Relaxed structures from a DFT study of an adlayer of atomic C on N/Ti-terminated TiN(100)

They can include metastable forms and reference structures, such as a clean host or a free molecule. Learned potentials proposed many of the starting structures, and made any amorphous part.

A slab (C6N48Ti48), relaxed in rev-vdW-DF2 with the first 48 atoms held:
102
Lattice="10.7848 0 0 -4.148 9.9552 0 0 0 22.5" pbc="T T F"
N 0.01 0 6
Ti 2.084 0.415 6
N 4.158 0.83 6
Ti 6.232 1.244 6
N 8.306 1.659 6
Ti -0.405 2.074 6
N 1.669 2.489 6
Ti 3.743 2.904 6
N 5.817 3.318 6
Ti 7.891 3.733 6
N -0.82 4.148 6
Ti 1.254 4.563 6
N 3.328 4.978 6
Ti 5.402 5.392 6
N 7.476 5.807 6
Ti -1.234 6.222 6
N 0.84 6.637 6
Ti 2.914 7.052 6
N 4.988 7.466 6
Ti 7.062 7.881 6
N -1.649 8.296 6
Ti 0.425 8.711 6
N 2.499 9.126 6
Ti 4.573 9.54 6
Ti 0.01 0 8.115
N 2.084 0.415 8.115
Ti 4.158 0.83 8.115
N 6.232 1.244 8.115
Ti 8.306 1.659 8.115
N -0.405 2.074 8.115
Ti 1.669 2.489 8.115
N 3.743 2.904 8.115
Ti 5.817 3.318 8.115
N 7.891 3.733 8.115
Ti -0.82 4.148 8.115
N 1.254 4.563 8.115
Ti 3.328 4.978 8.115
N 5.402 5.392 8.115
Ti 7.476 5.807 8.115
N -1.234 6.222 8.115
Ti 0.84 6.637 8.115
N 2.914 7.052 8.115
Ti 4.988 7.466 8.115
N 7.062 7.881 8.115
Ti -1.649 8.296 8.115
N 0.425 8.711 8.115
Ti 2.499 9.126 8.115
N 4.573 9.54 8.115
N 5.814 3.316 10.136
Ti 2.099 0.431 10.217
Ti -0.411 2.087 10.213
Ti 3.788 2.913 10.241
Ti 1.254 4.558 10.205
Ti 5.411 5.362 10.221
Ti -1.249 6.216 10.204
Ti 2.924 7.063 10.217
Ti 7.044 7.871 10.211
Ti 0.427 8.718 10.223
Ti 4.567 9.54 10.223
N 0.021 0.007 10.271
N 4.152 0.838 10.268
Ti 6.232 1.245 10.268
N 8.32 1.661 10.268
N 1.675 2.501 10.289
Ti 7.86 3.728 10.262
N -0.822 4.151 10.277
N 3.318 4.986 10.268
N 7.47 5.813 10.272
N 0.838 6.629 10.267
N 4.99 7.452 10.291
N -1.662 8.301 10.266
N 2.503 9.12 10.269
N 3.864 2.927 12.209
N 7.805 3.688 12.191
N 5.411 5.301 12.214
N 0.449 8.772 12.165
N 4.542 9.561 12.165
N 6.242 1.248 12.251
Ti -0.829 4.176 12.345
N -1.262 6.22 12.327
Ti 0.808 6.631 12.323
N 2.896 7.031 12.342
N 7.098 7.883 12.346
Ti -1.654 8.281 12.322
Ti -4.107 9.948 12.334
N 2.054 0.419 12.365
Ti 4.036 0.846 12.445
Ti 8.434 1.684 12.45
N -0.371 2.095 12.372
Ti 1.664 2.521 12.369
N 1.218 4.601 12.374
Ti 3.291 5.02 12.404
Ti 7.471 5.831 12.409
Ti 5.001 7.458 12.473
Ti 2.523 8.993 12.461
C 6.2 1.293 13.528
C 3.525 2.956 13.541
Ti 5.597 3.626 13.462
C 7.944 3.827 13.513
C 0.323 8.555 13.485
C 4.709 9.498 13.502
C 5.311 5.652 13.578

A slab (C8N48Ti48), relaxed in rev-vdW-DF2 with the first 48 atoms held:
104
Lattice="10.7848 0 0 -4.148 9.9552 0 0 0 22.5" pbc="T T F"
N 0.01 0 6
Ti 2.084 0.415 6
N 4.158 0.83 6
Ti 6.232 1.244 6
N 8.306 1.659 6
Ti -0.405 2.074 6
N 1.669 2.489 6
Ti 3.743 2.904 6
N 5.817 3.318 6
Ti 7.891 3.733 6
N -0.82 4.148 6
Ti 1.254 4.563 6
N 3.328 4.978 6
Ti 5.402 5.392 6
N 7.476 5.807 6
Ti -1.234 6.222 6
N 0.84 6.637 6
Ti 2.914 7.052 6
N 4.988 7.466 6
Ti 7.062 7.881 6
N -1.649 8.296 6
Ti 0.425 8.711 6
N 2.499 9.126 6
Ti 4.573 9.54 6
Ti 0.01 0 8.115
N 2.084 0.415 8.115
Ti 4.158 0.83 8.115
N 6.232 1.244 8.115
Ti 8.306 1.659 8.115
N -0.405 2.074 8.115
Ti 1.669 2.489 8.115
N 3.743 2.904 8.115
Ti 5.817 3.318 8.115
N 7.891 3.733 8.115
Ti -0.82 4.148 8.115
N 1.254 4.563 8.115
Ti 3.328 4.978 8.115
N 5.402 5.392 8.115
Ti 7.476 5.807 8.115
N -1.234 6.222 8.115
Ti 0.84 6.637 8.115
N 2.914 7.052 8.115
Ti 4.988 7.466 8.115
N 7.062 7.881 8.115
Ti -1.649 8.296 8.115
N 0.425 8.711 8.115
Ti 2.499 9.126 8.115
N 4.573 9.54 8.115
N 5.808 3.325 10.138
Ti 2.044 0.428 10.207
Ti 6.222 1.259 10.227
Ti 3.771 2.906 10.234
Ti 7.874 3.737 10.228
Ti 1.247 4.528 10.206
Ti 5.411 5.365 10.235
Ti -1.263 6.204 10.186
N 0.841 6.636 10.238
Ti 2.943 7.072 10.206
Ti 7.034 7.913 10.208
N -1.643 8.292 10.244
Ti 0.431 8.745 10.186
N -4.133 9.952 10.206
N 4.147 0.826 10.274
N 8.309 1.657 10.265
Ti -0.406 2.038 10.279
N 1.669 2.492 10.314
N -0.817 4.141 10.269
N 3.315 4.986 10.264
N 7.475 5.819 10.274
N 4.985 7.466 10.314
N 2.507 9.126 10.269
Ti 4.606 9.556 10.279
N 6.234 1.297 12.158
N 3.809 2.937 12.223
N 7.844 3.711 12.158
N 5.397 5.319 12.223
Ti 0.848 6.632 12.198
Ti -1.578 8.249 12.231
N 2.212 0.418 12.317
N -0.459 2.039 12.313
N 1.237 4.611 12.323
N 2.863 7.049 12.323
N 7.108 7.762 12.318
N 4.585 9.604 12.313
Ti 4.228 0.84 12.442
Ti -0.821 4.201 12.429
Ti 3.276 5.012 12.402
Ti 7.495 5.739 12.442
N -1.225 6.251 12.37
N 0.402 8.692 12.369
Ti 2.449 9.107 12.429
Ti 8.206 1.725 12.518
Ti 1.645 2.582 12.505
Ti 4.892 7.452 12.505
C -3.636 8.781 13.236
C -2.86 9.945 13.235
Ti 5.521 3.515 13.432
C 6.038 1.273 13.488
C 7.79 3.901 13.488
C -0.51 2.505 13.635
C 3.469 2.952 13.576
C 5.251 5.626 13.576
C 4.135 9.472 13.635
Ti 10.144 0.434 13.777

A slab (C8N48Ti48), relaxed in rev-vdW-DF2 with the first 48 atoms held:
104
Lattice="10.7848 0 0 -4.148 9.9552 0 0 0 22.5" pbc="T T F"
N 0.01 0 6
Ti 2.084 0.415 6
N 4.158 0.83 6
Ti 6.232 1.244 6
N 8.306 1.659 6
Ti -0.405 2.074 6
N 1.669 2.489 6
Ti 3.743 2.904 6
N 5.817 3.318 6
Ti 7.891 3.733 6
N -0.82 4.148 6
Ti 1.254 4.563 6
N 3.328 4.978 6
Ti 5.402 5.392 6
N 7.476 5.807 6
Ti -1.234 6.222 6
N 0.84 6.637 6
Ti 2.914 7.052 6
N 4.988 7.466 6
Ti 7.062 7.881 6
N -1.649 8.296 6
Ti 0.425 8.711 6
N 2.499 9.126 6
Ti 4.573 9.54 6
Ti 0.01 0 8.115
N 2.084 0.415 8.115
Ti 4.158 0.83 8.115
N 6.232 1.244 8.115
Ti 8.306 1.659 8.115
N -0.405 2.074 8.115
Ti 1.669 2.489 8.115
N 3.743 2.904 8.115
Ti 5.817 3.318 8.115
N 7.891 3.733 8.115
Ti -0.82 4.148 8.115
N 1.254 4.563 8.115
Ti 3.328 4.978 8.115
N 5.402 5.392 8.115
Ti 7.476 5.807 8.115
N -1.234 6.222 8.115
Ti 0.84 6.637 8.115
N 2.914 7.052 8.115
Ti 4.988 7.466 8.115
N 7.062 7.881 8.115
Ti -1.649 8.296 8.115
N 0.425 8.711 8.115
Ti 2.499 9.126 8.115
N 4.573 9.54 8.115
N 8.308 1.657 10.145
N 5.815 3.319 10.145
Ti 2.095 0.44 10.23
Ti -0.442 2.068 10.232
Ti 3.78 2.908 10.232
Ti 1.243 4.537 10.229
Ti 5.411 5.356 10.232
Ti -1.239 6.215 10.231
Ti 2.932 7.072 10.23
Ti 7.042 7.86 10.229
Ti 0.429 8.717 10.232
Ti 4.563 9.576 10.232
N 4.154 0.84 10.271
Ti 6.24 1.256 10.273
N 1.669 2.488 10.306
Ti 7.883 3.721 10.269
N -0.816 4.137 10.27
N 3.319 4.983 10.27
N 7.464 5.806 10.27
N 0.849 6.63 10.276
N 4.987 7.466 10.306
N -1.659 8.302 10.276
N 2.51 9.126 10.271
N -4.13 9.949 10.27
N 6.239 1.255 12.231
N -0.514 2.048 12.228
N 3.849 2.926 12.228
N 7.885 3.724 12.23
N 5.42 5.282 12.228
N -1.268 6.171 12.166
N 0.457 8.76 12.166
N 4.553 9.647 12.228
N 2.078 0.392 12.339
N 1.259 4.585 12.339
N 2.895 7.037 12.339
N 7.08 7.893 12.339
Ti 3.28 5.007 12.396
Ti 0.835 6.639 12.422
Ti -1.645 8.293 12.422
Ti -4.093 9.922 12.396
Ti 4.064 0.849 12.475
Ti 1.667 2.487 12.529
Ti -0.726 4.128 12.472
Ti 7.421 5.886 12.472
Ti 4.987 7.464 12.529
Ti 2.553 9.046 12.475
C 6.301 1.347 13.511
Ti 8.646 1.425 13.482
Ti 5.47 3.542 13.482
C 7.824 3.633 13.508
C -1.25 6.198 13.508
C 0.435 8.726 13.508
C -0.151 2.049 13.588
C 3.482 2.93 13.589
C 5.282 5.617 13.588
C 4.697 9.31 13.589

A slab (C8N48Ti48), relaxed in rev-vdW-DF2 with the first 48 atoms held:
104
Lattice="10.7848 0 0 -4.148 9.9552 0 0 0 22.5" pbc="T T F"
N 0.01 0 6
Ti 2.084 0.415 6
N 4.158 0.83 6
Ti 6.232 1.244 6
N 8.306 1.659 6
Ti -0.405 2.074 6
N 1.669 2.489 6
Ti 3.743 2.904 6
N 5.817 3.318 6
Ti 7.891 3.733 6
N -0.82 4.148 6
Ti 1.254 4.563 6
N 3.328 4.978 6
Ti 5.402 5.392 6
N 7.476 5.807 6
Ti -1.234 6.222 6
N 0.84 6.637 6
Ti 2.914 7.052 6
N 4.988 7.466 6
Ti 7.062 7.881 6
N -1.649 8.296 6
Ti 0.425 8.711 6
N 2.499 9.126 6
Ti 4.573 9.54 6
Ti 0.01 0 8.115
N 2.084 0.415 8.115
Ti 4.158 0.83 8.115
N 6.232 1.244 8.115
Ti 8.306 1.659 8.115
N -0.405 2.074 8.115
Ti 1.669 2.489 8.115
N 3.743 2.904 8.115
Ti 5.817 3.318 8.115
N 7.891 3.733 8.115
Ti -0.82 4.148 8.115
N 1.254 4.563 8.115
Ti 3.328 4.978 8.115
N 5.402 5.392 8.115
Ti 7.476 5.807 8.115
N -1.234 6.222 8.115
Ti 0.84 6.637 8.115
N 2.914 7.052 8.115
Ti 4.988 7.466 8.115
N 7.062 7.881 8.115
Ti -1.649 8.296 8.115
N 0.425 8.711 8.115
Ti 2.499 9.126 8.115
N 4.573 9.54 8.115
N 4.983 7.469 10.145
N 2.496 9.13 10.143
Ti 2.092 0.394 10.242
Ti 6.252 1.216 10.227
Ti -0.402 2.046 10.22
Ti 3.769 2.912 10.232
Ti 7.87 3.726 10.222
Ti 1.27 4.565 10.226
Ti 5.393 5.436 10.225
Ti -1.227 6.245 10.21
Ti 2.911 7.063 10.24
Ti 7.018 7.891 10.245
N 4.17 0.838 10.275
N 8.313 1.66 10.28
N 1.679 2.484 10.278
N 5.827 3.324 10.303
N -0.823 4.145 10.268
N 3.344 4.978 10.265
N 7.483 5.808 10.266
N 0.826 6.639 10.261
N -1.657 8.284 10.287
Ti 0.456 8.721 10.268
Ti 4.535 9.511 10.31
N 6.632 9.952 10.291
N 2.099 0.389 12.189
N 6.252 1.164 12.228
N 1.313 4.602 12.164
N 5.385 5.538 12.216
N 2.899 7.072 12.233
N 6.974 7.881 12.245
N 0.485 8.723 12.233
N -0.416 2.081 12.328
N 3.759 2.909 12.323
N 7.951 3.746 12.344
Ti -0.803 4.133 12.318
N -1.246 6.197 12.327
N 4.503 9.514 12.251
Ti 8.319 1.708 12.426
Ti 1.662 2.488 12.44
Ti 3.408 4.883 12.448
Ti 7.525 5.776 12.389
Ti 0.71 6.611 12.444
Ti 10.77 0.032 12.544
Ti 4.16 0.914 12.494
Ti 5.846 3.342 12.526
Ti -1.672 8.253 12.557
C 2.085 0.568 13.529
C 1.185 4.517 13.499
C 2.978 7.117 13.493
Ti 5.322 7.313 13.468
Ti 2.589 9.508 13.472
C 6.238 1.54 13.597
C 5.511 5.204 13.569
C 7.318 7.76 13.6
C 0.493 8.651 13.56
C 4.717 9.623 13.598

A slab (C8N48Ti48), relaxed in rev-vdW-DF2 with the first 48 atoms held:
104
Lattice="10.7848 0 0 -4.148 9.9552 0 0 0 22.5" pbc="T T F"
N 0.01 0 6
Ti 2.084 0.415 6
N 4.158 0.83 6
Ti 6.232 1.244 6
N 8.306 1.659 6
Ti -0.405 2.074 6
N 1.669 2.489 6
Ti 3.743 2.904 6
N 5.817 3.318 6
Ti 7.891 3.733 6
N -0.82 4.148 6
Ti 1.254 4.563 6
N 3.328 4.978 6
Ti 5.402 5.392 6
N 7.476 5.807 6
Ti -1.234 6.222 6
N 0.84 6.637 6
Ti 2.914 7.052 6
N 4.988 7.466 6
Ti 7.062 7.881 6
N -1.649 8.296 6
Ti 0.425 8.711 6
N 2.499 9.126 6
Ti 4.573 9.54 6
Ti 0.01 0 8.115
N 2.084 0.415 8.115
Ti 4.158 0.83 8.115
N 6.232 1.244 8.115
Ti 8.306 1.659 8.115
N -0.405 2.074 8.115
Ti 1.669 2.489 8.115
N 3.743 2.904 8.115
Ti 5.817 3.318 8.115
N 7.891 3.733 8.115
Ti -0.82 4.148 8.115
N 1.254 4.563 8.115
Ti 3.328 4.978 8.115
N 5.402 5.392 8.115
Ti 7.476 5.807 8.115
N -1.234 6.222 8.115
Ti 0.84 6.637 8.115
N 2.914 7.052 8.115
Ti 4.988 7.466 8.115
N 7.062 7.881 8.115
Ti -1.649 8.296 8.115
N 0.425 8.711 8.115
Ti 2.499 9.126 8.115
N 4.573 9.54 8.115
N 4.162 0.823 10.141
N 4.98 7.468 10.141
N 2.494 9.118 10.123
Ti 2.123 0.393 10.237
Ti -0.4 2.033 10.211
Ti 7.852 3.721 10.212
N -0.819 4.15 10.249
Ti 1.298 4.581 10.215
Ti 5.368 5.42 10.238
Ti -1.235 6.269 10.215
N 0.012 0.003 10.291
Ti 6.235 1.217 10.286
N 8.312 1.668 10.263
N 1.67 2.488 10.266
Ti 3.773 2.865 10.256
N 5.82 3.321 10.292
N 3.323 4.974 10.301
N 7.475 5.807 10.266
N 0.839 6.636 10.285
Ti 2.921 7.087 10.29
Ti 7.015 7.894 10.256
N -1.65 8.29 10.301
Ti 0.455 8.731 10.289
Ti 4.547 9.533 10.286
N 2.171 0.405 12.239
N 6.244 1.165 12.213
N 3.78 2.79 12.24
Ti -0.819 4.149 12.205
N 5.359 5.468 12.241
N 2.919 7.126 12.243
N 6.941 7.871 12.241
N 0.493 8.745 12.243
N 4.497 9.52 12.214
N -0.426 2.103 12.345
N 7.925 3.725 12.345
N 1.215 4.552 12.338
N -1.231 6.182 12.338
Ti 8.344 1.716 12.396
Ti 1.604 2.512 12.377
Ti 7.523 5.756 12.376
Ti 0.812 6.599 12.447
Ti 0.007 0.033 12.547
Ti 5.848 3.324 12.549
Ti 3.289 4.952 12.587
Ti -1.658 8.252 12.59
Ti 3.872 0.92 13.418
Ti 5.181 7.237 13.419
Ti 2.332 8.883 13.384
C 6.246 1.259 13.525
C 4.582 9.56 13.525
C 1.828 0.522 13.588
C 3.55 3.011 13.584
C 5.6 5.197 13.59
C 2.868 6.844 13.601
C 7.235 7.745 13.585
C 0.248 8.589 13.601

A slab (C10N48Ti48), relaxed in rev-vdW-DF2 with the first 48 atoms held:
106
Lattice="10.7848 0 0 -4.148 9.9552 0 0 0 22.5" pbc="T T F"
N 0.01 0 6
Ti 2.084 0.415 6
N 4.158 0.83 6
Ti 6.232 1.244 6
N 8.306 1.659 6
Ti -0.405 2.074 6
N 1.669 2.489 6
Ti 3.743 2.904 6
N 5.817 3.318 6
Ti 7.891 3.733 6
N -0.82 4.148 6
Ti 1.254 4.563 6
N 3.328 4.978 6
Ti 5.402 5.392 6
N 7.476 5.807 6
Ti -1.234 6.222 6
N 0.84 6.637 6
Ti 2.914 7.052 6
N 4.988 7.466 6
Ti 7.062 7.881 6
N -1.649 8.296 6
Ti 0.425 8.711 6
N 2.499 9.126 6
Ti 4.573 9.54 6
Ti 0.01 0 8.115
N 2.084 0.415 8.115
Ti 4.158 0.83 8.115
N 6.232 1.244 8.115
Ti 8.306 1.659 8.115
N -0.405 2.074 8.115
Ti 1.669 2.489 8.115
N 3.743 2.904 8.115
Ti 5.817 3.318 8.115
N 7.891 3.733 8.115
Ti -0.82 4.148 8.115
N 1.254 4.563 8.115
Ti 3.328 4.978 8.115
N 5.402 5.392 8.115
Ti 7.476 5.807 8.115
N -1.234 6.222 8.115
Ti 0.84 6.637 8.115
N 2.914 7.052 8.115
Ti 4.988 7.466 8.115
N 7.062 7.881 8.115
Ti -1.649 8.296 8.115
N 0.425 8.711 8.115
Ti 2.499 9.126 8.115
N 4.573 9.54 8.115
N 4.163 0.818 10.15
Ti -0.349 2.054 10.227
N 1.685 2.478 10.163
Ti 3.754 2.88 10.243
Ti 7.874 3.708 10.215
Ti 1.286 4.526 10.238
Ti 5.363 5.437 10.227
Ti -1.211 6.257 10.229
N 4.971 7.477 10.163
Ti 7.015 7.896 10.238
Ti 0.446 8.743 10.244
N 2.486 9.126 10.15
Ti 4.546 9.541 10.243
Ti 2.117 0.416 10.27
Ti 6.216 1.221 10.287
N 8.317 1.672 10.281
N 5.825 3.333 10.281
N -0.82 4.145 10.266
N 3.323 4.981 10.28
N 7.474 5.806 10.266
N 0.83 6.633 10.299
Ti 2.902 7.083 10.271
N -1.649 8.287 10.299
N -4.133 9.952 10.28
N 6.208 1.208 12.225
N -0.304 2.06 12.245
N 3.786 2.867 12.226
N 5.35 5.48 12.245
N 4.523 9.566 12.226
N 2.128 0.352 12.257
N 7.906 3.756 12.322
N 1.295 4.446 12.258
N -1.269 6.171 12.281
N 2.839 7.069 12.257
N 6.937 7.875 12.259
N 0.483 8.798 12.308
Ti -0.875 4.153 12.365
Ti 7.501 5.758 12.365
Ti 8.297 1.752 12.5
Ti 5.906 3.346 12.501
Ti 3.313 4.979 12.599
Ti 0.745 6.601 12.599
Ti -1.648 8.195 12.6
Ti -4.131 9.942 12.599
Ti 3.979 0.546 13.398
Ti 2.303 8.854 13.4
C 6.219 1.227 13.546
Ti 1.31 2.67 13.491
C 3.598 2.793 13.5
Ti 5.291 7.205 13.49
C 4.526 9.366 13.5
C 1.905 0.442 13.596
C -0.71 2.147 13.593
C 1.017 4.734 13.606
C 5.585 5.139 13.592
C 3.007 6.899 13.595
C 7.31 7.728 13.607
C 0.235 8.428 13.697

A slab (C10N48Ti48), relaxed in rev-vdW-DF2 with the first 48 atoms held:
106
Lattice="10.7848 0 0 -4.148 9.9552 0 0 0 22.5" pbc="T T F"
N 0.01 0 6
Ti 2.084 0.415 6
N 4.158 0.83 6
Ti 6.232 1.244 6
N 8.306 1.659 6
Ti -0.405 2.074 6
N 1.669 2.489 6
Ti 3.743 2.904 6
N 5.817 3.318 6
Ti 7.891 3.733 6
N -0.82 4.148 6
Ti 1.254 4.563 6
N 3.328 4.978 6
Ti 5.402 5.392 6
N 7.476 5.807 6
Ti -1.234 6.222 6
N 0.84 6.637 6
Ti 2.914 7.052 6
N 4.988 7.466 6
Ti 7.062 7.881 6
N -1.649 8.296 6
Ti 0.425 8.711 6
N 2.499 9.126 6
Ti 4.573 9.54 6
Ti 0.01 0 8.115
N 2.084 0.415 8.115
Ti 4.158 0.83 8.115
N 6.232 1.244 8.115
Ti 8.306 1.659 8.115
N -0.405 2.074 8.115
Ti 1.669 2.489 8.115
N 3.743 2.904 8.115
Ti 5.817 3.318 8.115
N 7.891 3.733 8.115
Ti -0.82 4.148 8.115
N 1.254 4.563 8.115
Ti 3.328 4.978 8.115
N 5.402 5.392 8.115
Ti 7.476 5.807 8.115
N -1.234 6.222 8.115
Ti 0.84 6.637 8.115
N 2.914 7.052 8.115
Ti 4.988 7.466 8.115
N 7.062 7.881 8.115
Ti -1.649 8.296 8.115
N 0.425 8.711 8.115
Ti 2.499 9.126 8.115
N 4.573 9.54 8.115
N 4.162 0.819 10.151
Ti 6.225 1.234 10.228
Ti -0.392 2.05 10.241
Ti 7.893 3.736 10.212
Ti 1.247 4.594 10.244
Ti 5.375 5.395 10.241
N 0.831 6.658 10.169
Ti 7.093 7.886 10.244
N -1.626 8.296 10.169
N 2.487 9.125 10.151
Ti 2.131 0.378 10.272
N 8.321 1.652 10.254
N 1.661 2.483 10.283
Ti 3.73 2.877 10.263
N 5.804 3.329 10.254
N -0.823 4.146 10.287
N 3.314 4.987 10.288
N 7.476 5.804 10.287
Ti -1.203 6.27 10.26
Ti 2.862 7.081 10.272
N 4.985 7.457 10.283
Ti 4.553 9.518 10.263
N -4.123 9.946 10.288
Ti 0.44 8.733 10.4
N 6.216 1.22 12.194
N 3.729 2.851 12.209
N 7.866 3.696 12.189
N 1.213 4.597 12.242
N 7.109 7.856 12.242
N 4.53 9.507 12.209
N 2.157 0.38 12.254
N -0.409 2.031 12.316
N 5.364 5.372 12.316
N -1.189 6.291 12.259
N 2.853 7.106 12.254
N 0.492 8.813 12.385
Ti 8.395 1.655 12.465
Ti 1.593 2.438 12.539
Ti 5.779 3.398 12.465
Ti -0.855 4.092 12.512
Ti 7.438 5.753 12.512
Ti 4.97 7.377 12.539
Ti 3.305 4.986 12.561
Ti -4.121 9.937 12.561
Ti 3.882 0.55 13.434
Ti 0.672 6.295 13.432
Ti -1.9 8.009 13.432
Ti 2.347 8.763 13.433
C 6.148 1.118 13.455
C 3.839 2.816 13.533
C 7.75 3.521 13.533
C 4.455 9.595 13.533
C 1.821 0.338 13.623
C 1.207 4.262 13.605
C -1.428 5.931 13.604
C 2.944 6.779 13.623
C 6.802 7.721 13.605
C 0.262 8.466 13.743

A slab (C10N48Ti48), relaxed in rev-vdW-DF2 with the first 48 atoms held:
106
Lattice="10.7848 0 0 -4.148 9.9552 0 0 0 22.5" pbc="T T F"
N 0.01 0 6
Ti 2.084 0.415 6
N 4.158 0.83 6
Ti 6.232 1.244 6
N 8.306 1.659 6
Ti -0.405 2.074 6
N 1.669 2.489 6
Ti 3.743 2.904 6
N 5.817 3.318 6
Ti 7.891 3.733 6
N -0.82 4.148 6
Ti 1.254 4.563 6
N 3.328 4.978 6
Ti 5.402 5.392 6
N 7.476 5.807 6
Ti -1.234 6.222 6
N 0.84 6.637 6
Ti 2.914 7.052 6
N 4.988 7.466 6
Ti 7.062 7.881 6
N -1.649 8.296 6
Ti 0.425 8.711 6
N 2.499 9.126 6
Ti 4.573 9.54 6
Ti 0.01 0 8.115
N 2.084 0.415 8.115
Ti 4.158 0.83 8.115
N 6.232 1.244 8.115
Ti 8.306 1.659 8.115
N -0.405 2.074 8.115
Ti 1.669 2.489 8.115
N 3.743 2.904 8.115
Ti 5.817 3.318 8.115
N 7.891 3.733 8.115
Ti -0.82 4.148 8.115
N 1.254 4.563 8.115
Ti 3.328 4.978 8.115
N 5.402 5.392 8.115
Ti 7.476 5.807 8.115
N -1.234 6.222 8.115
Ti 0.84 6.637 8.115
N 2.914 7.052 8.115
Ti 4.988 7.466 8.115
N 7.062 7.881 8.115
Ti -1.649 8.296 8.115
N 0.425 8.711 8.115
Ti 2.499 9.126 8.115
N 4.573 9.54 8.115
N 5.815 3.315 10.148
N -1.651 8.293 10.148
Ti 2.096 0.393 10.245
N 4.156 0.827 10.152
Ti 6.197 1.256 10.248
Ti 3.767 2.876 10.248
Ti 7.867 3.735 10.245
Ti 5.414 5.371 10.245
N 7.474 5.804 10.152
Ti -1.269 6.233 10.248
Ti 7.085 7.854 10.248
Ti 0.4 8.713 10.245
N 8.299 1.655 10.288
Ti -0.395 2.089 10.259
N 1.68 2.492 10.288
N -0.82 4.159 10.288
Ti 1.264 4.578 10.277
N 3.327 4.97 10.289
N 0.832 6.633 10.288
Ti 2.924 7.067 10.26
N 4.998 7.47 10.289
N 2.498 9.136 10.288
Ti 4.583 9.556 10.277
N -4.139 9.947 10.289
N 2.09 0.373 12.218
N 6.143 1.266 12.239
N -0.378 2.114 12.236
N 3.798 2.83 12.239
N 7.851 3.722 12.217
N 5.408 5.351 12.218
N -1.324 6.243 12.238
N 2.94 7.092 12.237
N 7.117 7.808 12.239
N 0.384 8.7 12.217
N 1.265 4.58 12.335
N 4.584 9.557 12.335
Ti 8.289 1.64 12.574
Ti 1.746 2.54 12.572
Ti -0.802 4.239 12.571
Ti 3.318 4.956 12.573
Ti 0.822 6.618 12.573
Ti 5.066 7.518 12.572
Ti 2.516 9.217 12.571
Ti 6.636 9.934 12.573
Ti 5.999 3.595 13.318
Ti -1.468 8.573 13.318
Ti 4.383 1.169 13.403
Ti 7.701 6.147 13.403
C 2.164 0.642 13.549
C 8.067 3.896 13.548
C 5.482 5.619 13.549
C 0.6 8.873 13.548
C 6.475 1.358 13.605
C -0.406 2.078 13.579
C 3.753 3.172 13.606
C -0.992 6.336 13.605
C 2.912 7.056 13.579
C 7.071 8.15 13.606

A slab (C10N48Ti48), relaxed in rev-vdW-DF2 with the first 48 atoms held:
106
Lattice="10.7848 0 0 -4.148 9.9552 0 0 0 22.5" pbc="T T F"
N 0.01 0 6
Ti 2.084 0.415 6
N 4.158 0.83 6
Ti 6.232 1.244 6
N 8.306 1.659 6
Ti -0.405 2.074 6
N 1.669 2.489 6
Ti 3.743 2.904 6
N 5.817 3.318 6
Ti 7.891 3.733 6
N -0.82 4.148 6
Ti 1.254 4.563 6
N 3.328 4.978 6
Ti 5.402 5.392 6
N 7.476 5.807 6
Ti -1.234 6.222 6
N 0.84 6.637 6
Ti 2.914 7.052 6
N 4.988 7.466 6
Ti 7.062 7.881 6
N -1.649 8.296 6
Ti 0.425 8.711 6
N 2.499 9.126 6
Ti 4.573 9.54 6
Ti 0.01 0 8.115
N 2.084 0.415 8.115
Ti 4.158 0.83 8.115
N 6.232 1.244 8.115
Ti 8.306 1.659 8.115
N -0.405 2.074 8.115
Ti 1.669 2.489 8.115
N 3.743 2.904 8.115
Ti 5.817 3.318 8.115
N 7.891 3.733 8.115
Ti -0.82 4.148 8.115
N 1.254 4.563 8.115
Ti 3.328 4.978 8.115
N 5.402 5.392 8.115
Ti 7.476 5.807 8.115
N -1.234 6.222 8.115
Ti 0.84 6.637 8.115
N 2.914 7.052 8.115
Ti 4.988 7.466 8.115
N 7.062 7.881 8.115
Ti -1.649 8.296 8.115
N 0.425 8.711 8.115
Ti 2.499 9.126 8.115
N 4.573 9.54 8.115
N 1.675 2.477 10.14
Ti 2.091 0.399 10.205
Ti 6.234 1.243 10.232
Ti -0.363 2.078 10.225
Ti 7.893 3.727 10.232
Ti 1.27 4.534 10.226
Ti 5.377 5.393 10.229
Ti -1.238 6.228 10.231
Ti 2.893 7.088 10.241
Ti 7.044 7.89 10.231
Ti 0.463 8.72 10.234
N 2.5 9.138 10.169
N 0.015 0.005 10.261
N 4.165 0.815 10.269
N 8.323 1.672 10.276
Ti 3.713 2.871 10.275
N 5.798 3.33 10.278
N -0.821 4.147 10.266
N 3.321 4.985 10.286
N 7.464 5.81 10.272
N 0.833 6.621 10.278
N 4.973 7.473 10.268
N -1.633 8.277 10.273
Ti 4.558 9.558 10.256
N 2.114 0.326 12.185
N -0.216 2.111 12.212
N 3.679 2.834 12.237
N 7.868 3.701 12.2
N 1.27 4.471 12.237
N 7.023 7.942 12.202
N 4.58 9.592 12.234
N 6.238 1.29 12.264
N 5.377 5.42 12.299
N -1.265 6.187 12.266
N 2.862 7.157 12.264
N 0.533 8.719 12.261
Ti 5.731 3.465 12.5
Ti -0.859 4.164 12.476
Ti 3.32 5.007 12.55
Ti 7.46 5.809 12.476
Ti 0.783 6.589 12.513
Ti 4.967 7.429 12.471
Ti -1.613 8.18 12.542
Ti 0.057 0.082 12.627
Ti 4.117 0.745 12.624
Ti 8.425 1.702 12.591
C 2.046 0.551 13.484
C 6.246 1.054 13.525
Ti 1.528 2.752 13.463
C 7.705 3.921 13.527
C 7.167 7.71 13.526
C 4.511 9.383 13.527
C -0.558 2.163 13.57
C 3.803 3.067 13.569
C 1.077 4.758 13.596
C 2.942 6.791 13.618
C 0.172 8.507 13.624
Ti 2.248 8.739 13.553
